Relaxed structures: Fm-3m Ag(110) on Ibam Ba2ZnAs2(110)

12 cells of Ag(110) on 3 of Ba2ZnAs2(110), with [001] along [1-11]; the film is strained by +4.4% and +0.4% in the plane and −1.3% along its normal. The learned potential PET-MAD placed the film on the substrate, for up to three pairs of terminations. DFT then relaxed up to 6 Å on each side of the interface, with the rest of the substrate held and the rest of the film rigid, and the same atoms of each slab alone.

The interface (Ag96As48Ba48Zn24), relaxed in r2SCAN+rVV10:
216
Lattice="3.2715 7.5479 0 -16.3574 7.5479 0 0 0 48" pbc="T T F"
Ba -0.005 1.226 6.612
Ba -9.819 8.774 6.612
Ba -3.276 8.774 6.612
As -13.087 8.777 7.282
As -6.545 8.777 7.282
As -0.002 8.777 7.282
Ba -3.274 4.401 8.152
Ba -13.088 11.948 8.152
Ba -6.545 11.948 8.152
As -6.547 3.68 8.587
As -0.004 3.68 8.587
As -9.818 11.228 8.587
Zn -1.694 1.82 9.207
Zn -14.669 9.367 9.203
Zn -11.508 9.368 9.207
Zn -8.126 9.367 9.203
Zn -4.965 9.368 9.207
Zn -1.583 9.367 9.203
As -9.815 7.455 9.668
As -3.272 7.455 9.668
As -13.087 15.003 9.668
Ba -13.088 6.683 10.038
Ba -6.545 6.683 10.038
Ba -0.003 6.683 10.038
As -3.274 2.52 11.054
As -13.088 10.068 11.054
As -6.545 10.068 11.054
Ba 0 2.568 11.853
Ba -9.814 10.116 11.853
Ba -3.271 10.116 11.853
Ba -9.814 5.565 12.541
Ba -3.272 5.565 12.541
Ba -13.086 13.113 12.541
As -6.543 5.617 13.367
As 0 5.617 13.367
As -9.814 13.165 13.367
Ba -13.086 8.892 14.244
Ba -6.543 8.892 14.244
Ba 0 8.892 14.244
As 0 0.643 14.685
As -9.814 8.191 14.685
As -3.272 8.191 14.685
Zn -11.45 6.272 15.259
Zn -8.179 6.272 15.259
Zn -4.907 6.273 15.259
Zn -1.636 6.272 15.259
Zn 1.636 6.273 15.259
Zn -11.45 13.82 15.259
As -3.271 4.354 15.833
As -13.086 11.902 15.833
As -6.543 11.902 15.833
Ba -6.543 3.653 16.274
Ba 0 3.653 16.274
Ba -9.814 11.201 16.274
As -13.086 6.928 17.151
As -6.543 6.928 17.151
As 0 6.928 17.151
Ba -9.814 6.98 17.978
Ba -3.271 6.98 17.978
Ba -13.086 14.528 17.978
Ba -3.271 2.429 18.665
Ba -13.086 9.977 18.665
Ba -6.543 9.977 18.665
As 0 2.481 19.492
As -9.814 10.029 19.492
As -3.272 10.029 19.492
Ba -6.543 5.755 20.369
Ba 0 5.755 20.369
Ba -9.814 13.303 20.369
As -9.814 5.054 20.809
As -3.272 5.054 20.809
As -13.086 12.602 20.809
Zn -4.907 3.136 21.384
Zn -1.636 3.136 21.384
Zn -14.722 10.684 21.384
Zn -11.45 10.684 21.384
Zn -8.179 10.684 21.384
Zn -4.907 10.684 21.384
As -13.086 8.766 21.958
As -6.543 8.766 21.958
As 0 8.766 21.958
Ba 0 0.517 22.398
Ba -9.814 8.065 22.398
Ba -3.272 8.065 22.398
As -6.543 3.791 23.275
As 0 3.792 23.275
As -9.814 11.339 23.275
Ba -3.271 3.844 24.102
Ba -13.086 11.392 24.102
Ba -6.543 11.392 24.102
Ba -13.086 6.84 24.79
Ba -6.543 6.84 24.79
Ba 0 6.841 24.79
As -9.801 6.889 25.618
As -13.129 14.416 25.611
As -3.221 6.891 25.667
Ba -0.001 2.654 26.47
Ba -9.829 10.174 26.58
Ba -3.23 10.171 26.609
As -3.275 1.887 26.945
As -13.09 9.454 26.929
As -6.527 9.488 26.94
Zn -14.738 7.551 27.407
Zn -11.456 7.543 27.47
Zn 1.601 7.509 27.487
Zn -8.155 7.582 27.495
Zn -4.883 7.592 27.513
Zn -1.595 7.512 27.593
As -6.503 5.698 27.886
As -9.847 13.166 27.92
As 0.006 5.596 28.206
Ba -9.74 4.903 28.532
Ba -3.227 4.903 28.576
Ba -13.106 12.459 28.713
As -0.004 0.778 29.184
As -9.827 8.074 29.328
As -3.243 8.236 29.448
Ag -0.25 3.303 29.945
Ba -13.153 7.978 30.187
Ba 0.107 8.498 30.242
Ag -9.858 11.872 30.201
Ag -6.129 5.029 30.296
Ba -6.592 8.384 30.271
Ag -3.819 6.674 31.54
Ag -2.615 10.139 31.453
Ag -1.174 5.389 31.556
Ag -9.658 9.409 31.554
Ag -12.15 10.755 31.65
Ag -0.069 0.361 31.694
Ag -8.39 4.157 31.681
Ag 1.584 4.287 31.703
Ag -10.96 5.467 31.652
Ag -3.557 4.063 32.627
Ag -0.764 2.912 32.821
Ag -6.119 5.465 32.947
Ag -8.842 6.813 32.873
Ag -7.319 10.494 32.926
Ag 0.934 6.72 33.028
Ag -1.775 7.902 33.02
Ag -4.623 9.168 33.041
Ag -14.333 9.352 33.036
Ag -9.936 11.89 32.967
Ag -12.656 13.098 33.01
Ag -11.575 7.984 33.073
Ag -2.906 1.722 34.269
Ag -5.613 2.909 34.312
Ag -1.326 5.414 34.349
Ag -13.8 6.805 34.325
Ag -6.74 7.966 34.323
Ag -0.181 0.481 34.413
Ag -8.345 4.23 34.422
Ag -11.049 5.508 34.438
Ag -4.001 6.688 34.373
Ag -9.407 9.263 34.382
Ag -12.12 10.522 34.428
Ag 1.44 4.241 34.466
Ag -3.468 4.189 35.727
Ag -0.755 2.959 35.757
Ag -6.169 5.462 35.787
Ag -8.878 6.753 35.778
Ag 0.88 6.769 35.816
Ag -11.619 8.007 35.845
Ag -1.807 7.985 35.813
Ag -14.343 9.245 35.827
Ag -4.532 9.235 35.816
Ag -7.242 10.492 35.786
Ag -9.976 11.793 35.787
Ag -12.697 13.046 35.808
Ag -0.174 0.446 37.224
Ag -2.9 1.704 37.224
Ag -5.627 2.962 37.224
Ag -8.353 4.22 37.224
Ag 1.462 4.22 37.224
Ag -11.079 5.478 37.224
Ag -1.265 5.478 37.224
Ag -13.805 6.736 37.224
Ag -3.991 6.736 37.224
Ag -6.717 7.994 37.224
Ag -9.443 9.252 37.224
Ag -12.17 10.51 37.224
Ag -0.718 2.961 38.62
Ag -3.444 4.219 38.62
Ag -6.171 5.477 38.62
Ag -8.897 6.735 38.62
Ag 0.918 6.735 38.62
Ag -11.623 7.993 38.62
Ag -1.809 7.993 38.62
Ag -14.349 9.251 38.62
Ag -4.535 9.251 38.62
Ag -7.261 10.509 38.62
Ag -9.987 11.767 38.62
Ag -12.714 13.025 38.62
Ag -0.172 0.443 40.111
Ag -2.899 1.701 40.111
Ag -5.625 2.959 40.111
Ag -8.351 4.217 40.111
Ag 1.463 4.217 40.111
Ag -11.077 5.475 40.111
Ag -1.263 5.475 40.111
Ag -13.803 6.733 40.111
Ag -3.989 6.733 40.111
Ag -6.715 7.991 40.111
Ag -9.441 9.249 40.111
Ag -12.168 10.507 40.111
Ag -0.721 2.959 41.388
Ag -3.447 4.217 41.388
Ag -6.173 5.475 41.388
Ag -8.9 6.733 41.388
Ag 0.915 6.733 41.388
Ag -11.626 7.991 41.388
Ag -1.811 7.991 41.388
Ag -14.352 9.249 41.388
Ag -4.538 9.249 41.388
Ag -7.264 10.507 41.388
Ag -9.99 11.765 41.388
Ag -12.716 13.023 41.388

The strained slab of Fm-3m Ag(110) alone (Ag96), relaxed in r2SCAN+rVV10:
96
Lattice="3.2715 7.5479 0 -16.3574 7.5479 0 0 0 23.04" pbc="T T F"
Ag -0.181 0.445 6.642
Ag -2.908 1.704 6.64
Ag -5.633 2.967 6.64
Ag -8.357 4.222 6.645
Ag 1.453 4.224 6.643
Ag -11.089 5.479 6.644
Ag -1.27 5.481 6.641
Ag -13.815 6.738 6.642
Ag -3.998 6.734 6.642
Ag -6.724 7.993 6.643
Ag -9.449 9.255 6.642
Ag -12.176 10.509 6.642
Ag -0.724 2.962 7.914
Ag -3.446 4.218 7.916
Ag -6.174 5.477 7.918
Ag -8.904 6.737 7.915
Ag 0.91 6.739 7.92
Ag -11.629 7.996 7.915
Ag -1.817 7.998 7.913
Ag -14.356 9.255 7.916
Ag -4.539 9.252 7.915
Ag -7.265 10.51 7.917
Ag -9.993 11.768 7.917
Ag -12.719 13.024 7.916
Ag -0.175 0.444 9.416
Ag -2.897 1.697 9.414
Ag -5.625 2.957 9.416
Ag -8.353 4.218 9.417
Ag 1.458 4.221 9.415
Ag -11.084 5.479 9.416
Ag -1.268 5.48 9.415
Ag -13.809 6.735 9.416
Ag -3.994 6.732 9.415
Ag -6.718 7.996 9.416
Ag -9.447 9.251 9.415
Ag -12.172 10.509 9.416
Ag -0.719 2.958 10.801
Ag -3.445 4.215 10.801
Ag -6.169 5.476 10.801
Ag -8.898 6.734 10.801
Ag 0.917 6.733 10.804
Ag -11.622 7.993 10.803
Ag -1.811 7.991 10.802
Ag -14.352 9.25 10.801
Ag -4.533 9.249 10.801
Ag -7.263 10.509 10.802
Ag -9.99 11.767 10.802
Ag -12.718 13.024 10.803
Ag -0.173 0.444 12.237
Ag -2.899 1.702 12.237
Ag -5.625 2.959 12.237
Ag -8.351 4.218 12.237
Ag 1.463 4.218 12.237
Ag -11.077 5.475 12.237
Ag -1.263 5.475 12.237
Ag -13.804 6.733 12.237
Ag -3.989 6.733 12.237
Ag -6.715 7.991 12.237
Ag -9.442 9.249 12.237
Ag -12.168 10.507 12.237
Ag -0.717 2.958 13.632
Ag -3.443 4.216 13.632
Ag -6.169 5.474 13.632
Ag -8.895 6.732 13.632
Ag 0.919 6.732 13.632
Ag -11.621 7.99 13.632
Ag -1.807 7.99 13.632
Ag -14.348 9.248 13.632
Ag -4.533 9.248 13.632
Ag -7.26 10.506 13.632
Ag -9.986 11.764 13.632
Ag -12.712 13.022 13.632
Ag -0.171 0.44 15.123
Ag -2.897 1.698 15.123
Ag -5.623 2.956 15.123
Ag -8.349 4.214 15.123
Ag 1.465 4.214 15.123
Ag -11.076 5.472 15.123
Ag -1.261 5.472 15.123
Ag -13.802 6.73 15.123
Ag -3.987 6.73 15.123
Ag -6.714 7.988 15.123
Ag -9.44 9.246 15.123
Ag -12.166 10.504 15.123
Ag -0.719 2.956 16.4
Ag -3.446 4.214 16.4
Ag -6.172 5.472 16.4
Ag -8.898 6.73 16.4
Ag 0.916 6.73 16.4
Ag -11.624 7.988 16.4
Ag -1.81 7.988 16.4
Ag -14.35 9.246 16.4
Ag -4.536 9.246 16.4
Ag -7.262 10.504 16.4
Ag -9.988 11.762 16.4
Ag -12.715 13.02 16.4
